Relaxed surfaces of ScMg2Au3 (P-3m1)

Miller indices refer to the conventional cell with roughly a = 4.7 Å, c = 11.6 Å. A slab's termination, or an adsorbate's site, needn't be the most stable one. Unless it was free, the lattice is the bulk crystal's, which may come from another functional.

A (0001) slab (6 Au, 4 Mg and 2 Sc atoms), relaxed in r2SCAN with the first 4 atoms held:
12
Lattice="4.687 0 0 -2.3435 4.0591 0 0 0 25.3592" pbc="T T F"
Sc 2.343 1.353 11.279
Au 0 2.706 12.172
Mg 0 0 13.168
Au 2.343 1.353 14.164
Mg 0 0 7.662
Au 2.343 1.353 8.429
Mg 0 2.706 9.288
Au 0 0 10.407
Sc 0 2.706 15.039
Au 0 0 16.08
Mg 2.343 1.353 17.085
Au 0 2.706 17.671

A (0001) slab (12 Au, 8 Mg and 4 Sc atoms), relaxed in r2SCAN:
24
Lattice="4.687 0 0 0 8.1181 0 0 0 26.3364" pbc="T T F"
Mg 0 8.109 7.734
Au 2.343 1.266 8.489
Au 0 5.47 8.581
Mg 0 2.724 9.252
Mg 2.343 6.742 9.265
Au 2.343 4.045 10.056
Au 0 0.028 10.529
Sc 2.343 1.438 11.243
Sc 0 5.374 11.276
Au 2.343 6.819 12.132
Au 0 2.702 12.263
Mg 2.343 4.104 13.045
Mg 0 8.073 13.292
Au 2.343 1.357 14.074
Au 0 5.358 14.205
Sc 0 2.622 15.093
Sc 2.343 6.804 15.06
Au 2.343 4.031 15.807
Au 0 0.014 16.281
Mg 2.343 1.335 17.084
Mg 0 5.435 17.071
Au 0 2.793 17.847
Au 2.343 6.707 17.755
Mg 2.343 4.069 18.603

A (11-20) slab (30 Au, 20 Mg and 10 Sc atoms), relaxed in r2SCAN:
60
Lattice="8.1181 0 0 0 11.4364 0 0 0 24.274" pbc="T T F"
Mg 0 0 7.411
Mg 5.427 3.85 7.429
Mg 2.691 7.586 7.429
Au 5.375 0.923 7.521
Sc 2.711 1.945 7.454
Mg 0 5.718 7.506
Sc 5.407 9.492 7.454
Au 2.743 10.514 7.521
Au 0.049 2.907 7.568
Au 2.716 4.771 7.612
Au 5.402 6.666 7.612
Au 8.069 8.529 7.568
Sc 6.764 1.884 9.733
Sc 1.354 9.552 9.733
Mg 4.059 0 9.813
Au 1.385 0.998 9.755
Au 4.05 2.857 9.776
Mg 1.341 3.862 9.848
Au 6.746 4.727 9.826
Au 1.372 6.709 9.826
Mg 6.777 7.575 9.848
Au 4.068 8.579 9.776
Au 6.733 10.438 9.755
Mg 4.059 5.718 9.861
Mg 0 0 12.137
Au 5.44 1.006 12.137
Sc 2.701 1.878 12.137
Au 8.089 2.84 12.137
Mg 5.405 3.847 12.137
Au 2.704 4.733 12.137
Mg 0 5.718 12.137
Au 5.414 6.703 12.137
Mg 2.713 7.59 12.137
Au 0.029 8.596 12.137
Sc 5.417 9.558 12.137
Au 2.678 10.43 12.137
Mg 1.341 3.862 14.426
Au 6.746 4.727 14.448
Mg 4.059 5.718 14.413
Au 1.372 6.709 14.448
Mg 6.777 7.575 14.426
Mg 4.059 0 14.461
Au 1.385 0.998 14.519
Sc 6.764 1.884 14.541
Au 4.05 2.857 14.498
Au 4.068 8.579 14.498
Sc 1.354 9.552 14.541
Au 6.733 10.438 14.519
Au 0.049 2.907 16.706
Au 2.716 4.771 16.662
Au 5.402 6.666 16.662
Au 8.069 8.529 16.706
Au 5.375 0.923 16.753
Sc 2.711 1.945 16.82
Mg 5.427 3.85 16.845
Mg 0 5.718 16.768
Mg 2.691 7.586 16.845
Sc 5.407 9.492 16.82
Au 2.743 10.514 16.753
Mg 0 0 16.863

A (10-14) slab (30 Au, 20 Mg and 10 Sc atoms), relaxed in r2SCAN:
60
Lattice="4.687 0 0 0 19.8597 0 0 0 24.333" pbc="T T F"
Mg 2.343 9.953 7.376
Mg 2.343 3.169 7.475
Sc 2.343 6.56 7.46
Au 0 8.169 7.523
Sc 2.343 13.331 7.476
Mg 2.343 16.594 7.504
Au 0 4.926 7.566
Au 0 11.75 7.588
Au 0 14.981 7.643
Mg 2.343 19.748 7.627
Au 0 1.476 7.654
Au 0 18.137 7.691
Au 2.343 8.273 9.738
Sc 0 9.933 9.678
Au 2.343 11.624 9.723
Sc 0 3.242 9.786
Au 2.343 4.918 9.759
Mg 0 6.574 9.803
Au 2.343 14.909 9.812
Au 2.343 1.562 9.906
Mg 0 13.301 9.896
Mg 0 19.738 9.934
Mg 0 16.508 9.978
Au 2.343 18.1 9.952
Au 0 8.273 12.028
Au 0 4.907 12.148
Sc 2.343 6.606 12.078
Mg 2.343 9.956 12.078
Au 0 11.544 12.068
Au 0 1.628 12.185
Mg 2.343 3.267 12.166
Mg 2.343 13.197 12.166
Au 0 14.85 12.265
Mg 2.343 16.439 12.255
Au 0 18.121 12.305
Sc 2.343 19.788 12.255
Au 2.343 4.973 14.427
Mg 0 6.657 14.399
Au 2.343 8.294 14.381
Mg 0 9.887 14.355
Mg 0 13.094 14.437
Sc 0 3.293 14.547
Au 2.343 11.485 14.521
Mg 0 19.82 14.53
Au 2.343 1.616 14.574
Au 2.343 14.77 14.61
Au 2.343 18.122 14.595
Sc 0 16.461 14.655
Au 0 8.257 16.642
Au 0 5.059 16.679
Mg 2.343 6.646 16.706
Au 0 11.413 16.69
Au 0 14.645 16.745
Au 0 1.609 16.767
Mg 2.343 9.801 16.829
Au 0 18.225 16.81
Mg 2.343 3.366 16.858
Sc 2.343 13.063 16.857
Sc 2.343 19.834 16.873
Mg 2.343 16.442 16.957

A (10-13) slab (48 Au, 32 Mg and 16 Sc atoms), relaxed in r2SCAN:
96
Lattice="4.687 0 0 0 33.4111 0 0 0 26.0151" pbc="T T F"
Mg 0 33.383 7.58
Au 2.343 31.747 7.828
Sc 2.343 13.368 7.9
Au 0 14.862 7.904
Sc 0 30.138 7.986
Au 0 11.74 8.145
Mg 2.343 10.009 8.276
Au 2.343 28.551 8.312
Mg 0 26.774 8.482
Au 0 8.365 8.709
Mg 2.343 6.764 8.908
Au 2.343 25.128 8.863
Mg 0 23.567 9.065
Mg 2.343 3.593 9.172
Au 0 5.162 9.193
Mg 0 20.451 9.316
Au 2.343 21.993 9.306
Au 0 2.026 9.486
Sc 0 17.167 9.571
Au 2.343 18.883 9.636
Sc 2.343 0.359 9.713
Au 2.343 15.568 9.725
Au 0 32.077 10.087
Mg 0 13.687 10.234
Mg 2.343 30.46 10.309
Au 2.343 12.052 10.35
Au 0 28.814 10.501
Sc 0 10.411 10.579
Sc 2.343 27.155 10.728
Au 2.343 8.78 10.89
Au 0 25.491 11.129
Mg 0 7.084 11.172
Au 2.343 5.443 11.41
Mg 2.343 23.835 11.354
Au 0 22.228 11.588
Au 2.343 2.322 11.744
Mg 0 3.87 11.689
Au 0 19.035 11.78
Mg 2.343 20.649 11.783
Mg 2.343 17.421 11.976
Mg 0 0.724 12.063
Au 0 15.782 12.066
Sc 2.343 14.117 12.327
Au 2.343 32.477 12.262
Sc 0 30.806 12.594
Au 0 12.388 12.715
Au 2.343 29.126 12.835
Mg 2.343 10.769 12.929
Mg 0 27.513 13.086
Au 0 9.155 13.18
Au 2.343 25.894 13.3
Sc 2.343 7.475 13.421
Sc 0 24.165 13.688
Au 0 5.804 13.753
Au 2.343 22.5 13.949
Mg 2.343 4.146 13.952
Mg 0 20.86 14.039
Mg 0 17.633 14.232
Au 2.343 19.246 14.235
Mg 2.343 1 14.326
Au 0 2.549 14.271
Au 2.343 16.054 14.427
Au 0 32.838 14.605
Mg 0 14.447 14.661
Mg 2.343 31.197 14.843
Au 2.343 12.791 14.886
Au 0 29.501 15.125
Sc 0 11.127 15.287
Sc 2.343 27.871 15.436
Au 2.343 9.467 15.514
Mg 0 7.822 15.706
Au 0 26.23 15.665
Mg 2.343 24.594 15.781
Au 2.343 6.205 15.928
Sc 0 4.512 16.302
Au 0 22.714 16.29
Au 0 19.399 16.379
Sc 2.343 21.115 16.444
Au 2.343 2.845 16.529
Au 0 16.289 16.709
Mg 2.343 17.83 16.699
Mg 0 1.277 16.843
Au 2.343 33.119 16.822
Mg 2.343 14.715 16.95
Mg 0 31.517 17.107
Au 0 13.153 17.152
Au 2.343 29.917 17.306
Mg 2.343 11.508 17.534
Au 0 9.73 17.703
Mg 0 28.272 17.739
Au 2.343 26.541 17.87
Sc 2.343 8.143 18.029
Au 2.343 23.419 18.112
Sc 0 24.913 18.115
Au 0 6.534 18.188
Mg 2.343 4.899 18.435
